Relaxed structures from a DFT study of Sb on Ga's site in GaAlAs2 (P-4m2)

They can include metastable forms and reference structures, such as a clean host or a free molecule. Learned potentials proposed many of the starting structures, and made any amorphous part.

A periodic cell (Al12As24Ga11Sb, charge +2), relaxed in r2SCAN:
48
Lattice="-4.0142 -8.0284 -5.6691 4.0142 -8.0284 5.6691 -8.0284 4.0142 5.6691" pbc="T T T"
Al -6.084 -6.043 -2.792
As -2.024 -12.035 -1.422
As -6.017 -8.033 -1.4
As -2.011 -8.032 -1.394
As -6.005 -4.013 -1.438
As -2.026 -4.023 -1.43
Ga -4.015 -8.029 0.024
Ga -4.02 -4.034 0.008
Ga -7.957 -4.021 0.052
As -4.005 -10.044 1.424
As -0.012 -10.024 1.423
As -8.012 -6.035 1.421
As -4.011 -6.025 1.424
As -0.01 -6.035 1.426
As -8.011 -1.995 1.41
As -4.026 -2.026 1.416
As 0 -13.933 1.502
As 0.001 -2.131 1.504
Al -6.03 -9.97 2.789
Al -2.011 -10.031 2.839
Al -6.008 -6.011 2.834
Al -2.014 -6.016 2.833
Al -6.021 -2.016 2.84
Al -9.966 -6 2.872
Al -9.964 -2.034 2.87
Al -2.073 -1.993 2.873
As 1.864 -8.026 4.148
As -5.881 -12.039 4.153
As -6.012 -8.016 4.238
As -2.013 -8.023 4.231
As -6.022 -4.015 4.238
As -2.002 -4.016 4.234
As -6.014 -0.009 4.241
Ga -8.022 -7.965 5.617
Ga -4.017 -4.011 5.642
Ga -8.027 -0.068 5.619
Ga -4.011 -8.025 5.657
Ga -0.073 -8.036 5.721
Ga -8.01 -4.013 5.663
Ga -0.017 -3.997 5.662
Ga -4.018 0.001 5.666
As -4.012 -6.013 7.059
As -0.003 -6.003 7.077
As -4.011 -2.013 7.063
Al -6.009 -6.082 8.452
Al -2.021 -6.08 8.462
Al -6.007 -1.941 8.452
Sb -4.017 -4.016 11.32

A periodic cell (Al12As24Ga11Sb), relaxed in r2SCAN:
48
Lattice="-4.0142 -8.0284 -5.6691 4.0142 -8.0284 5.6691 -8.0284 4.0142 5.6691" pbc="T T T"
Al -2.027 -10.071 -2.809
Al -6.106 -5.976 -2.783
Al -2.019 -5.968 -2.819
As -1.988 -8.011 -1.48
As -2.013 -12.053 -1.39
As -6.026 -8.014 -1.433
As -6.009 -3.985 -1.386
As -2.003 -4.008 -1.375
Ga -3.976 -7.996 -0.053
Ga -0.004 -11.966 -0.006
Ga -0.005 -4.099 0.015
Ga -8.011 -3.999 -0.004
Ga -4.008 -4.019 0.028
Sb -11.807 -4.033 0.107
As -3.976 -9.983 1.365
As 0.021 -10.002 1.432
As 0.012 -6.069 1.443
As -8.079 -6.021 1.403
As -4.024 -6.029 1.421
As -8.078 -1.985 1.399
As -4.051 -2.014 1.431
As -0.077 -13.791 1.563
As -0.097 -2.298 1.608
Al -5.993 -9.96 2.725
Al -2.001 -10.041 2.822
Al -6.053 -6.01 2.809
Al -2.012 -6.014 2.835
Al -6.07 -2.005 2.822
Al -2.109 -2.045 2.914
As -5.733 -12.029 3.92
As -6.043 -8.019 4.216
As -1.983 -8.035 4.223
As 2.041 -8.041 4.225
As -6.026 -4.012 4.227
As -6.051 0 4.234
As -2.056 -4.044 4.297
Ga -4.013 -8.037 5.611
Ga -4.032 0.007 5.642
Ga 0.034 -8.06 5.66
Ga -8.019 -4.017 5.659
Ga -4.048 -4.042 5.701
Ga -0.024 -4.004 5.683
As 0.007 -6.052 7.044
As -4.04 -6.071 7.07
As -4.028 -1.994 7.061
Al -2.002 -6.083 8.414
Al -6.001 -6.059 8.509
Al -5.996 -1.988 8.509

A periodic cell (Al12As24Ga11Sb, charge -2), relaxed in r2SCAN:
48
Lattice="-4.0142 -8.0284 -5.6691 4.0142 -8.0284 5.6691 -8.0284 4.0142 5.6691" pbc="T T T"
Sb -4.462 -7.686 -4.931
Al -5.99 -6.234 -2.988
Al -1.979 -10.062 -2.796
As -2.005 -7.989 -1.477
As -6.095 -4.142 -1.456
As -1.971 -12.076 -1.428
As -6.049 -8.101 -1.394
As -1.923 -3.971 -1.347
Ga -8.102 -4.037 -0.08
Ga -4.043 -4.027 -0.067
Ga -3.998 -8.05 -0.027
As -3.966 -10.068 1.363
As 0.039 -9.93 1.358
As -8.053 -6.034 1.407
As -4.002 -6.025 1.375
As 0.039 -5.983 1.409
As -8.039 -2.034 1.379
As -4.016 -2.029 1.376
As 0.002 -2.166 1.556
As 0.028 -13.052 1.954
Al -5.957 -10.163 2.792
Al -1.956 -10.166 2.788
Al -1.996 -6.061 2.797
Al -6.014 -6.033 2.771
Al -6.017 -2.011 2.783
Al -9.983 -1.909 2.837
Al -2.039 -2.074 2.854
As -5.963 -8.067 4.125
As -6.102 -12.093 4.215
As -2.025 -8.108 4.154
As 1.973 -8.063 4.212
As -6.025 -4.023 4.19
As -5.985 -0.008 4.201
As -2.033 -4.089 4.253
Ga -7.932 -7.922 5.548
Ga -4.001 -8.067 5.618
Ga -0.03 -8.065 5.587
Ga 0.015 -4.06 5.648
Ga -8.022 -3.923 5.643
Ga -4.042 -4.071 5.665
Ga -7.951 0.026 5.673
Ga -4.02 -0.045 5.703
As -0.012 -6.088 7.015
As -4.005 -6.082 7.062
As -4.003 -2.066 7.087
Al -6.002 -6.054 8.479
Al -1.959 -5.993 8.463
Al -5.992 -2.044 8.5

A periodic cell (Al12As24Ga11Sb, charge -2, atomic moments summing to 0.9 μB), relaxed in r2SCAN:
48
Lattice="-4.0142 -8.0284 -5.6691 4.0142 -8.0284 5.6691 -8.0284 4.0142 5.6691" pbc="T T T"
Sb -3.971 -7.495 -4.933
Al -6.014 -6.085 -2.887
Al -2.069 -6.057 -2.9
Al -2.032 -10.091 -2.834
As -2.023 -12.107 -1.469
As -6.019 -8.082 -1.453
As -2.011 -8.046 -1.466
As -6.089 -4.07 -1.387
As -1.937 -4.059 -1.415
Ga -3.998 -4.042 -0.05
Ga -4.002 -8.067 -0.029
Ga -8.081 -4.025 -0.014
As 0.004 -9.919 1.339
As -3.998 -10.081 1.386
As -8.057 -6.055 1.407
As -4.012 -6.05 1.386
As 0.016 -6.001 1.399
As 0.002 -2.117 1.439
As -8.066 -2.023 1.404
As -4.013 -2.035 1.382
As -0.038 -12.941 1.983
Al -5.998 -10.134 2.812
Al -1.973 -10.126 2.798
Al 1.977 -10.083 2.817
Al -1.999 -6.066 2.802
Al 2.004 -6.129 2.833
Al -6.026 -6.04 2.784
Al -2 -2.08 2.813
Al -6.024 -2.023 2.784
As -6.048 -12.099 4.228
As -5.999 -8.064 4.16
As -2.016 -8.091 4.191
As 2.064 -8.11 4.233
As -2.018 -4.076 4.242
As -6.029 -4.028 4.194
As -6.009 -0.035 4.211
Ga -8.022 -7.888 5.519
Ga -4.015 -8.06 5.635
Ga 0.039 -8.084 5.565
Ga -8.04 -3.927 5.636
Ga -4.032 -4.061 5.654
Ga 0.012 -4.075 5.662
Ga -7.999 -0.01 5.669
Ga -4.011 -0.043 5.657
As 0.009 -6.107 7.035
As -4.021 -6.071 7.068
As -4.014 -2.057 7.077
Al -1.981 -6.041 8.476

A periodic cell (Al12As24Ga11Sb, charge -4), relaxed in r2SCAN:
48
Lattice="-4.0142 -8.0284 -5.6691 4.0142 -8.0284 5.6691 -8.0284 4.0142 5.6691" pbc="T T T"
Sb -4.011 -8.728 -4.566
Al -2.195 -9.886 -2.988
Al -2.034 -5.978 -2.867
Al -5.956 -5.967 -2.843
As -1.956 -7.989 -1.454
As -2.004 -3.956 -1.502
As -1.944 -11.902 -1.42
As -6.034 -7.971 -1.393
As -6.001 -3.951 -1.422
Ga -8.085 -3.963 -0.101
Ga 0.003 -12.068 0.017
Ga -3.974 -11.998 -0.013
Ga -3.958 -7.959 -0.041
Ga -3.966 -3.955 -0.015
Ga -8.006 -7.972 0.063
As -0.006 -6.245 1.303
As 0.016 -14.018 1.401
As 0.046 -10.107 1.418
As -3.987 -9.948 1.396
As -3.986 -5.958 1.411
As -8.077 -5.925 1.42
As -8.02 -1.972 1.396
As -3.953 -1.939 1.373
As -0.018 -3.382 1.921
Al -1.846 -1.868 2.702
Al -5.985 -10.036 2.82
Al -1.979 -9.971 2.819
Al -6.025 -5.985 2.8
Al -1.927 -5.886 2.802
Al -5.965 -1.978 2.778
Al 2.002 -9.867 2.892
Al 1.886 -5.924 2.858
As -6.104 -11.966 4.242
As -6.015 -7.995 4.216
As -2.001 -7.94 4.218
As -5.991 -3.993 4.225
As -5.949 0.044 4.164
As 2.113 -7.875 4.251
As -2.052 -3.902 4.29
Ga -8.015 -0.279 5.452
Ga 0.096 -7.96 5.555
Ga -8.029 -4.184 5.63
Ga -4.006 -7.973 5.656
Ga -4.008 -3.971 5.747
As -4.02 -5.994 7.138
As 0.042 -5.994 7.068
As -4.067 -1.947 7.152
Al -1.951 -5.887 8.499

A periodic cell (Al12As24Ga11Sb, charge -3, atomic moments summing to 0.5 μB), relaxed in r2SCAN:
48
Lattice="-4.0142 -8.0284 -5.6691 4.0142 -8.0284 5.6691 -8.0284 4.0142 5.6691" pbc="T T T"
Sb -4.057 -8.586 -4.619
Al -5.994 -5.948 -2.829
As -1.99 -8.011 -1.479
As -2.001 -3.962 -1.461
As -1.927 -11.941 -1.423
As -6.023 -7.976 -1.417
As -6.008 -3.938 -1.427
Ga -8.072 -3.973 -0.094
Ga -3.979 -11.995 -0.034
Ga -8.011 -8 0.024
Ga -3.976 -7.972 -0.038
Ga -3.984 -3.973 -0.009
As 0.01 -6.188 1.345
As 0.039 -10.078 1.414
As -3.99 -9.964 1.386
As -8.047 -5.959 1.387
As -3.989 -5.976 1.407
As -8.02 -1.986 1.397
As -3.986 -1.956 1.372
As 0.013 -13.933 1.466
As -0.017 -3.288 1.995
Al -10.149 -5.927 2.665
Al -1.905 -1.873 2.697
Al -5.982 -10.033 2.811
Al -1.986 -9.974 2.806
Al -6.019 -5.982 2.797
Al -1.95 -5.901 2.815
Al -10.032 -1.953 2.825
Al -5.983 -1.989 2.787
Al 2.014 -9.919 2.871
Al 1.957 -5.965 2.862
As -6.086 -11.98 4.234
As -5.997 -7.99 4.208
As -1.995 -7.95 4.208
As -6.004 -3.995 4.226
As -5.956 0.04 4.161
As 2.107 -7.945 4.284
As -2.068 -3.913 4.288
Ga -7.99 -0.183 5.501
Ga 0.062 -7.977 5.586
Ga -8.037 -4.139 5.632
Ga -7.997 -8.032 5.666
Ga -3.996 -7.991 5.654
Ga -4.018 -3.994 5.739
As -4.013 -6.014 7.121
As 0.035 -5.983 7.058
As -4.04 -1.957 7.121
Al -1.953 -5.904 8.483

A periodic cell (Al12As24Ga11Sb, charge -1, atomic moments summing to 0.5 μB), relaxed in r2SCAN:
48
Lattice="-4.0142 -8.0284 -5.6691 4.0142 -8.0284 5.6691 -8.0284 4.0142 5.6691" pbc="T T T"
Al -2.04 -10.042 -2.845
Al -6.112 -5.981 -2.804
Al -2.037 -5.986 -2.839
As -2.024 -8.014 -1.466
As -2.016 -12.05 -1.433
As -6.05 -8.022 -1.444
As -5.985 -3.986 -1.406
As -1.995 -4 -1.414
Ga -0.033 -11.974 -0.036
Ga -4.008 -8.005 -0.043
Ga -0.031 -8.033 -0.008
Ga -0.022 -4.088 -0.015
Ga -7.991 -3.998 -0.019
Ga -3.983 -4.011 0.007
Sb -11.353 -4.041 0.493
As -4.004 -10 1.361
As -0.004 -10.011 1.402
As -0.009 -6.058 1.412
As -8.064 -6.023 1.392
As -4.032 -6.021 1.41
As -8.074 -1.991 1.398
As -4.058 -1.993 1.399
As -0.075 -13.757 1.574
As -0.104 -2.347 1.63
Al -6.02 -9.981 2.734
Al -2.014 -10.032 2.809
Al -6.052 -6.015 2.809
Al -2.021 -6.021 2.821
Al -6.062 -1.995 2.807
Al 1.981 -9.995 2.864
Al 1.983 -6.078 2.873
Al -2.124 -2.049 2.889
As -5.749 -12.029 3.954
As -6.048 -8.027 4.213
As -2.01 -8.032 4.221
As -6.056 -4.007 4.217
As -6.05 0.012 4.224
As 2.13 -8.044 4.291
As -2.069 -4.045 4.287
Ga -4.028 -8.033 5.632
Ga 0.073 -8.046 5.571
Ga -4.065 -4.034 5.69
Ga -0.013 -4.017 5.659
Ga -4.043 -0.006 5.652
As -0.012 -6.065 7.029
As -4.07 -6.052 7.073
As -4.058 -2.001 7.074
Al -2.019 -6.062 8.405

A periodic cell (Al12As24Ga11Sb, charge +1, atomic moments summing to 0.5 μB), relaxed in r2SCAN:
48
Lattice="-4.0142 -8.0284 -5.6691 4.0142 -8.0284 5.6691 -8.0284 4.0142 5.6691" pbc="T T T"
Al -6.081 -6.01 -2.79
As -2.016 -12.054 -1.406
As -6.014 -8.027 -1.422
As -1.996 -8.021 -1.431
As -6.008 -4 -1.411
As -2.005 -4.002 -1.401
Ga -3.996 -8.015 -0.011
Sb -11.988 -4.02 0.022
Ga -7.979 -4.01 0.034
Ga -4.009 -4.024 0.013
As -3.995 -10.019 1.396
As -0.003 -10.018 1.417
As -8.034 -6.032 1.415
As -4.015 -6.025 1.42
As -0.007 -6.045 1.423
As -8.036 -1.988 1.412
As -4.029 -2.018 1.421
As -0.019 -13.855 1.544
As -0.022 -2.21 1.554
Al -6.01 -9.976 2.769
Al -2.007 -10.037 2.831
Al -6.022 -6.015 2.825
Al -2.013 -6.018 2.833
Al -6.033 -2.011 2.832
Al -9.996 -6.03 2.875
Al -9.993 -1.988 2.871
Al -2.073 -2.022 2.884
As -5.825 -12.04 4.074
As 1.89 -8.031 4.146
As -6.03 -8.022 4.232
As -2.017 -8.031 4.229
As -6.021 -4.015 4.233
As -6.022 -0.006 4.239
As -2.028 -4.031 4.262
Ga -8.031 -7.967 5.642
Ga -4.022 -8.029 5.642
Ga -8.023 -0.068 5.65
Ga -0.042 -8.044 5.684
Ga -8.012 -4.013 5.663
Ga -4.031 -4.025 5.67
Ga -0.018 -4.003 5.669
Ga -4.016 0.002 5.655
As -4.022 -6.037 7.071
As 0.006 -6.027 7.063
As -4.016 -2.006 7.067
Al -2.005 -6.077 8.445
Al -6.017 -6.069 8.467
Al -6.014 -1.963 8.466

A periodic cell (Al12As24Ga11Sb, charge -1, atomic moments summing to 0.5 μB), relaxed in r2SCAN:
48
Lattice="-4.0142 -8.0284 -5.6691 4.0142 -8.0284 5.6691 -8.0284 4.0142 5.6691" pbc="T T T"
Al -5.993 -5.985 -2.846
As -5.983 -8.019 -1.459
As -1.967 -12.095 -1.39
As -1.979 -8.028 -1.444
As -6.063 -3.999 -1.403
As -1.966 -3.956 -1.395
Ga -7.978 -8.03 -0.013
Ga -3.989 -8.038 -0.015
Ga -8.122 -4.001 -0.043
Ga -4.015 -4.006 -0.024
Sb -0.659 -0.028 0.543
As -4.016 -10.044 1.401
As -0.008 -10.032 1.37
As -7.995 -6.012 1.394
As -3.987 -6.012 1.386
As 0.001 -6.027 1.366
As -7.999 -2.009 1.412
As -3.971 -2.006 1.384
As 0.099 -13.704 1.597
As 0.114 -2.367 1.608
Al -2.007 -10.052 2.811
Al -5.989 -6.011 2.797
Al -1.993 -6.01 2.815
Al -5.972 -2.003 2.798
Al -1.969 -2.015 2.815
Al -6.007 -10.113 2.853
Al -9.924 -6.074 2.892
Al -9.95 -1.95 2.887
As 1.793 -8.021 3.994
As -5.996 -8.033 4.18
As -2.049 -8.032 4.203
As -6.003 -4.009 4.219
As -2.026 -4.018 4.249
As -5.954 0.012 4.191
As -6.187 -12.046 4.325
Ga -7.974 -7.986 5.617
Ga -4.024 -8.037 5.648
Ga -0.034 -8.03 5.615
Ga -7.956 -0.049 5.602
Ga -8.002 -4.011 5.662
Ga -4.015 -4.032 5.677
Ga 0.001 -4.029 5.66
As -3.99 -6.043 7.08
As 0.021 -6.039 7.067
As -3.989 -2.007 7.071
Al -6.027 -6.053 8.422
Al -6.021 -1.965 8.419
Al -1.973 -5.948 8.516

A periodic cell (Al12As24Ga11Sb, charge -2), relaxed in r2SCAN:
48
Lattice="-4.0142 -8.0284 -5.6691 4.0142 -8.0284 5.6691 -8.0284 4.0142 5.6691" pbc="T T T"
Al -6.038 -6.012 -2.837
Al -2.007 -5.966 -2.788
As -1.985 -11.912 -1.473
As -6.032 -8.033 -1.439
As -2.01 -7.983 -1.416
As -5.967 -3.998 -1.439
As -2.039 -3.928 -1.436
Ga -0.067 -4.11 -0.062
Ga -0.062 -12.116 -0.022
Ga -3.988 -12.009 -0.03
Ga -0.024 -8.134 0.003
Ga -4.004 -8.009 -0.003
Ga -7.948 -4.018 -0.018
Ga -3.995 -3.994 0.024
Sb -11.538 -4.462 0.609
As -0.049 -6.128 1.343
As -0.01 -10.114 1.404
As -4.029 -10.005 1.418
As -7.981 -6.022 1.406
As -4.018 -6.006 1.429
As -8.041 -2.017 1.436
As -4.056 -1.953 1.386
As 0.019 -14.005 1.499
As -0.119 -2.983 2.033
Al -10.104 -5.798 2.637
Al -6.039 -9.992 2.818
Al -2.009 -10.017 2.82
Al -1.996 -5.981 2.833
Al 1.884 -5.948 2.842
Al -6.03 -1.986 2.841
Al 1.932 -9.901 2.881
Al -6.01 -6.02 2.852
Al -2.138 -2.065 2.888
As -5.864 -12.008 4.164
As -2.041 -8.008 4.235
As 2.024 -7.902 4.222
As -6.031 0.034 4.241
As -6.034 -8.023 4.271
As -6.033 -4.011 4.252
As -2.108 -4.042 4.361
Ga 0.033 -7.979 5.56
Ga -4.028 -8.03 5.694
Ga -4.016 -0.01 5.676
Ga -4.073 -4.044 5.777
As 0 -6.011 7.059
As -4.073 -1.984 7.127
As -4.069 -6.052 7.164
Al -1.99 -5.996 8.476

A periodic cell (Al12As24Ga11Sb, charge -2), relaxed in r2SCAN:
48
Lattice="-4.0142 -8.0284 -5.6691 4.0142 -8.0284 5.6691 -8.0284 4.0142 5.6691" pbc="T T T"
Al -2.127 -10.073 -2.843
Al -6.125 -6.058 -2.732
Al -2.007 -5.99 -2.715
As -2.08 -12.074 -1.441
As -6.046 -8.102 -1.418
As -2.001 -8.057 -1.434
As -6.062 -4.042 -1.344
As -1.949 -3.993 -1.337
Ga -4.005 -8.062 -0.019
Ga -0.02 -8.029 0.047
Ga -4.005 -4.047 -0.005
Ga -8.021 -4.068 0.084
Ga -0.008 -3.942 0.149
As -4.047 -10.055 1.41
As -0.045 -10.068 1.359
As -4.023 -6.055 1.414
As -0.021 -6.025 1.418
As -8.098 -2.029 1.447
As -0.039 -1.893 1.372
As -8.08 -6.093 1.465
As -4.04 -2.066 1.457
As -0.062 -13.499 1.887
Al -6.068 -10.08 2.85
Al -2.025 -10.121 2.816
Al 1.943 -10.14 2.789
Al -2.016 -6.083 2.842
Al 1.976 -6.074 2.847
Al -6.029 -6.038 2.824
Al -1.965 -2.097 2.822
Al -6.064 -2.042 2.853
As -5.731 -12.157 4.029
As 1.872 -8.133 4.11
As -2.033 -8.11 4.235
As -6.024 -8.038 4.213
As -6.059 -4.048 4.244
As -2.043 -4.085 4.266
As -6.065 -0.053 4.279
Sb -7.919 -11.225 5.336
Ga -8.074 -8.099 5.57
Ga -4.038 -8.07 5.649
Ga 0.001 -8.134 5.649
Ga -4.045 -4.055 5.671
Ga -0.032 -4.061 5.696
Ga -4.034 -0.058 5.666
As -4.047 -6.08 7.079
As -0.005 -6.128 7.055
As -4.05 -2.053 7.091
Al -2.009 -6.151 8.459

A periodic cell (Al24As48Ga23Sb, charge +2), relaxed in r2SCAN:
96
Lattice="8.0284 0 -11.3381 4.0142 12.0426 -5.6691 8.0284 4.0142 11.3381" pbc="T T T"
As 10.04 8.021 -12.751
As 10.037 12.04 -12.734
As 14.057 12.044 -12.738
Ga 12.046 8.036 -11.328
Ga 12.05 12.039 -11.316
As 8.033 6.03 -9.911
As 12.05 6.026 -9.92
As 8.04 10.035 -9.919
As 12.042 10.035 -9.909
As 16.047 14.05 -9.921
As 8.034 2.139 -9.833
Al 10.107 2.007 -8.451
Al 10.05 6.021 -8.511
Al 10.04 10.024 -8.497
Al 14.052 10.031 -8.506
Al 14.049 14.04 -8.497
As 6.166 12.044 -7.173
As 6.028 4.02 -7.084
As 10.035 4.028 -7.081
As 6.043 8.011 -7.093
As 10.043 8.018 -7.091
As 14.048 8.029 -7.096
As 10.057 12.042 -7.103
As 14.044 12.035 -7.095
Ga 8.031 4.003 -5.657
Ga 12.056 4.011 -5.674
Ga 8.052 8.01 -5.668
Ga 12.05 8.031 -5.675
Ga 12.053 12.043 -5.66
Ga 16.04 12.03 -5.676
Ga 8.12 12.04 -5.611
As 4.027 2.004 -4.255
As 12.031 6.017 -4.257
As 12.047 10.033 -4.253
As 16.054 10.036 -4.252
As 12.042 14.05 -4.25
As 8.031 2.002 -4.24
As 4.018 6.004 -4.239
As 8.04 6.013 -4.249
As 4.019 9.896 -4.166
As 8.043 10.018 -4.246
As 16.046 14.031 -4.245
Al 14.052 6.087 -2.886
Al 6.026 2.015 -2.83
Al 6.035 6.02 -2.841
Al 10.038 6.027 -2.829
Al 6.092 10.035 -2.782
Al 10.053 10.034 -2.832
Al 14.049 10.048 -2.847
Al 18.056 10.046 -2.848
Al 10.052 14.047 -2.827
Al 14.035 14.047 -2.832
Al 18 14.052 -2.787
As 13.91 4.014 -1.506
As 2.03 4.029 -1.425
As 6.027 4.021 -1.426
As 10.022 4.013 -1.43
As 6.019 8.013 -1.415
As 10.032 8.031 -1.423
As 14.038 8.042 -1.426
As 10.039 12.039 -1.425
As 14.046 12.043 -1.425
Ga 16.062 8.104 -0.061
Ga 4.037 4.029 0.002
Ga 8.021 4.014 0.005
Ga 8.033 8.024 0.004
Ga 12.028 8.036 -0.005
Ga 8.051 12.031 0.01
Ga 12.041 12.027 -0.012
Ga 16.045 12.045 -0.009
Ga 11.96 4.012 0.061
As 4.03 2.02 1.423
As 8.021 6.019 1.417
As 12.029 6.034 1.427
As 8.028 10.028 1.42
As 12.038 10.032 1.417
As 12.045 14.048 1.399
Al 6.024 6.024 2.834
Al 10.015 6.022 2.837
Al 10.031 10.02 2.824
Al 14.043 10.023 2.82
Al 10.041 13.982 2.786
Al 14.047 13.982 2.787
Al 13.986 6.014 2.882
As 6.023 4.015 4.239
As 10.03 4.013 4.24
As 10.03 8.026 4.244
As 10.023 12.027 4.244
Ga 8.025 4.016 5.649
Ga 12.046 11.956 5.609
Ga 12.02 4.01 5.668
Ga 8.02 8.042 5.655
Ga 12.032 8.025 5.657
As 8.03 6.024 7.069
Al 10.034 6.088 8.453
Sb 8.029 4.013 11.333

A periodic cell (Al24As48Ga23Sb), relaxed in r2SCAN:
96
Lattice="8.0284 0 -11.3381 4.0142 12.0426 -5.6691 8.0284 4.0142 11.3381" pbc="T T T"
Al 10.033 6.021 -14.165
Al 10.001 10.003 -14.111
As 10.033 12.044 -12.754
As 14.038 12.034 -12.766
As 10.024 7.999 -12.726
Ga 8.031 8.019 -11.325
Ga 12.047 8.028 -11.324
Ga 8.029 12.037 -11.327
Ga 12.039 12.044 -11.333
As 8.024 6.048 -9.889
As 12.046 6.018 -9.904
As 8.051 10.023 -9.934
As 12.051 10.039 -9.909
As 16.039 14.028 -9.93
As 8.029 2.213 -9.767
Al 5.989 2.034 -8.457
Al 10.068 2.032 -8.453
Al 6.017 6.028 -8.493
Al 10.04 6.021 -8.493
Al 6.056 10.01 -8.539
Al 10.041 10.039 -8.504
Al 14.059 10.04 -8.498
Al 14.05 14.048 -8.492
As 6.281 12.052 -7.251
As 6.019 4.04 -7.068
As 10.06 4.034 -7.054
As 6.021 8.037 -7.079
As 10.024 8.037 -7.096
As 14.045 8.037 -7.086
As 10.098 12.041 -7.085
As 14.078 12.043 -7.079
Ga 4.023 4.011 -5.666
Ga 8.036 4.013 -5.656
Ga 4.019 7.95 -5.66
Ga 8.029 8.032 -5.662
Ga 12.026 8.043 -5.682
Sb 4.026 12.017 -5.666
Ga 8.119 12.046 -5.654
Ga 12.082 12.044 -5.654
Ga 16.073 12.046 -5.653
Ga 12.059 4.025 -5.636
As 4.041 2.015 -4.269
As 12.025 6.055 -4.255
As 8.03 2.005 -4.237
As 4.015 5.979 -4.225
As 8.029 6.024 -4.24
As 8.029 10.038 -4.238
As 12.045 10.037 -4.241
As 16.054 10.039 -4.236
As 12.043 14.049 -4.229
As 16.056 14.054 -4.23
As 4.014 9.777 -4.051
Al 2.044 2.045 -2.875
Al 14.023 6.068 -2.863
Al 6.023 2.008 -2.824
Al 6.026 6.017 -2.821
Al 10.032 6.029 -2.822
Al 6.057 9.99 -2.775
Al 10.039 10.036 -2.827
Al 14.045 10.047 -2.825
Al 10.039 14.052 -2.818
Al 14.046 14.05 -2.818
As 13.808 4.026 -1.568
As 1.997 4.016 -1.414
As 5.999 4.011 -1.41
As 9.983 4.016 -1.414
As 6.052 7.997 -1.37
As 10.035 8.032 -1.406
As 14.049 8.043 -1.41
As 10.032 12.04 -1.413
As 14.047 12.046 -1.406
Ga 3.999 4.013 0.011
Ga 7.993 4.008 0.015
Ga 11.961 4.02 0.023
Ga 8.047 8.004 0.043
Ga 12.039 8.036 0.009
Ga 16.05 8.095 0.002
Ga 8.014 12.03 -0.01
Ga 12.038 12.045 0.01
As 4.018 2.007 1.436
As 12.035 6.029 1.437
As 8.035 10.034 1.429
As 12.039 10.039 1.433
As 12.044 14.057 1.435
As 8.033 6.001 1.455
Al 10.034 10.038 2.847
Al 10.009 14.022 2.805
Al 6.021 6.021 2.853
Al 10.036 6.021 2.861
As 6.026 4.016 4.266
As 10.04 4.013 4.264
As 10.035 8.034 4.26
As 10.048 12.046 4.261
Ga 8.033 4.022 5.682
Ga 8.023 8.036 5.673
As 8.03 6.031 7.104

A periodic cell (Al24As48Ga23Sb, charge -1, atomic moments summing to 0.5 μB), relaxed in r2SCAN:
96
Lattice="8.0284 0 -11.3381 4.0142 12.0426 -5.6691 8.0284 4.0142 11.3381" pbc="T T T"
As 10.035 12.045 -12.77
As 14.038 12.046 -12.765
As 10.014 7.994 -12.727
Ga 12.059 8.026 -11.353
Ga 8.031 8.024 -11.324
Ga 8.038 12.038 -11.333
Ga 12.042 12.047 -11.339
As 12.044 6.021 -9.923
As 8.028 6.063 -9.893
As 8.06 10.022 -9.938
As 12.053 10.031 -9.928
As 16.088 14.051 -9.9
As 7.957 2.332 -9.741
Al 10.03 2.023 -8.5
Al 10.047 6.015 -8.495
Al 10.055 10.031 -8.509
Al 14.059 10.039 -8.512
As 6.275 12.044 -7.344
As 6.007 4.049 -7.062
As 10.083 4.022 -7.062
As 6.019 8.035 -7.088
As 10.043 8.028 -7.092
As 14.047 8.033 -7.098
As 10.125 12.045 -7.111
As 14.091 12.046 -7.096
Ga 4.024 4.007 -5.661
Ga 8.048 4.021 -5.68
Ga 8.034 8.032 -5.673
Ga 12.045 8.022 -5.662
Ga 8.107 12.04 -5.726
Ga 12.096 12.044 -5.673
Ga 16.086 12.05 -5.661
Ga 12.065 4.031 -5.628
Sb 4.706 12.028 -5.142
As 4.048 2.015 -4.272
As 8.049 2.015 -4.253
As 8.014 10.046 -4.27
As 12.04 10.04 -4.252
As 16.036 14.067 -4.256
As 4.017 5.97 -4.23
As 8.04 6.024 -4.25
As 12.071 6.036 -4.216
As 16.059 10.037 -4.25
As 12.035 14.045 -4.242
As 3.931 9.684 -4.056
Al 6.044 2.014 -2.843
Al 10.059 2.019 -2.835
Al 2.007 6.019 -2.833
Al 6.035 6.023 -2.829
Al 10.047 6.021 -2.83
Al 14.061 5.951 -2.773
Al 6.009 10.029 -2.835
Al 10.02 10.033 -2.849
Al 14.044 10.04 -2.841
Al 14.041 14.046 -2.836
Al 17.981 14.005 -2.781
As 2.001 4.012 -1.422
As 6.029 4.013 -1.42
As 10.051 4.018 -1.41
As 6.063 8.022 -1.404
As 10.038 8.033 -1.42
As 14.042 8.03 -1.442
As 10.019 12.041 -1.43
As 14.05 12.04 -1.419
As 14.21 4.016 -1.304
Ga 12.119 4.019 -0.053
Ga 4.017 4.009 -0.004
Ga 8.039 4.008 0.003
Ga 8.044 8.003 0.023
Ga 12.049 8.029 0
Ga 16.032 8.129 -0.028
Ga 12.03 12.045 -0.01
Ga 8.014 12.05 0.006
As 4.003 1.993 1.399
As 8.033 6.003 1.444
As 12.022 6.014 1.411
As 8.037 10.03 1.417
As 12.042 10.037 1.417
As 12.026 14.047 1.417
Al 6.003 2.012 2.827
Al 6.017 6.015 2.839
Al 10.038 6.019 2.845
Al 10.035 10.035 2.832
Al 14.046 10.042 2.837
Al 14.069 14.007 2.762
Al 13.973 6.066 2.879
Al 10.047 14.13 2.889
As 10.035 12.05 4.224
As 6.027 4.013 4.257
As 10.047 4.009 4.252
As 10.039 8.032 4.252
Ga 12.02 11.933 5.64
Ga 8.041 4.016 5.672
Ga 8.023 8.027 5.666
As 8.013 6.026 7.091
Al 10.059 6.066 8.431
